Relaxed crystal structures

ThAl4C4 (I4), relaxed in r2SCAN:
{"group": "I4", "cell": {"a": 8.226, "c": 3.333}, "sites": [["Th", "2a", 0, 0, 0.04], ["Al", "8c", 0.1798, 0.3584, 0.0092], ["C", "8c", 0.4107, 0.2474, 0.0089]]}

Lu2Al2C3 (R-3m), relaxed in r2SCAN:
{"group": "R-3m", "cell": {"a": 3.454, "c": 26.56}, "sites": [["Lu", "6c", 0, 0, 0.3828], ["Al", "6c", 0, 0, 0.1347], ["C", "3a", 0, 0, 0], ["C", "6c", 0, 0, 0.2158]]}

ZrAl4C4 (P-3m1), relaxed in HSEsol:
{"group": "P-3m1", "cell": {"a": 3.328, "c": 10.885}, "sites": [["Zr", "1a", 0, 0, 0], ["Al", "2d", "1/3", "2/3", 0.7898], ["Al", "2d", "1/3", "2/3", 0.4163], ["C", "2d", "1/3", "2/3", 0.1238], ["C", "2d", "1/3", "2/3", 0.614]]}

HfZr2Al12C12 (P-31m), relaxed in r2SCAN:
{"group": "P-31m", "cell": {"a": 5.788, "c": 10.951}, "sites": [["Hf", "1a", 0, 0, 0], ["Zr", "2c", "1/3", "2/3", 0], ["Al", "6k", 0.3333, 0, 0.7896], ["Al", "6k", 0.3333, 0, 0.4165], ["C", "6k", 0.3316, 0, 0.1249], ["C", "6k", 0.3334, 0, 0.6138]]}

HfZr2Al12C12 (P-3m1), relaxed in r2SCAN:
{"group": "P-3m1", "cell": {"a": 3.334, "c": 32.984}, "sites": [["Hf", "1a", 0, 0, 0], ["Zr", "2d", "1/3", "2/3", 0.9186], ["Al", "2d", "1/3", "2/3", 0.1512], ["Al", "2c", 0, 0, 0.2195], ["Al", "2d", "1/3", "2/3", 0.275], ["Al", "2c", 0, 0, 0.3437], ["Al", "2d", "1/3", "2/3", 0.596], ["Al", "2d", "1/3", "2/3", 0.4723], ["C", "2d", "1/3", "2/3", 0.0404], ["C", "2c", 0, 0, 0.1239], ["C", "2d", "1/3", "2/3", 0.2099], ["C", "2c", 0, 0, 0.2856], ["C", "2d", "1/3", "2/3", 0.3739], ["C", "2d", "1/3", "2/3", 0.5379]]}

HfZr2Al12C12 (P3m1), relaxed in r2SCAN:
{"group": "P3m1", "cell": {"a": 3.339, "c": 32.975}, "sites": [["Zr", "1a", 0, 0, 0], ["Zr", "1a", 0, 0, 0.3316], ["Hf", "1a", 0, 0, 0.5889], ["C", "1b", "1/3", "2/3", 0.0423], ["Al", "1c", "2/3", "1/3", 0.0701], ["C", "1c", "2/3", "1/3", 0.1287], ["Al", "1b", "1/3", "2/3", 0.1382], ["Al", "1c", "2/3", "1/3", 0.1939], ["C", "1b", "1/3", "2/3", 0.2043], ["Al", "1b", "1/3", "2/3", 0.2623], ["C", "1c", "2/3", "1/3", 0.2906], ["C", "1b", "1/3", "2/3", 0.3791], ["Al", "1c", "2/3", "1/3", 0.3991], ["C", "1c", "2/3", "1/3", 0.4602], ["Al", "1b", "1/3", "2/3", 0.4582], ["Al", "1c", "2/3", "1/3", 0.5208], ["C", "1b", "1/3", "2/3", 0.5432], ["C", "1c", "2/3", "1/3", 0.6272], ["Al", "1b", "1/3", "2/3", 0.6583], ["C", "1b", "1/3", "2/3", 0.716], ["Al", "1c", "2/3", "1/3", 0.7344], ["C", "1c", "2/3", "1/3", 0.7956], ["Al", "1b", "1/3", "2/3", 0.8012], ["Al", "1c", "2/3", "1/3", 0.8588], ["C", "1b", "1/3", "2/3", 0.8715], ["Al", "1b", "1/3", "2/3", 0.9298], ["C", "1c", "2/3", "1/3", 0.9589]]}
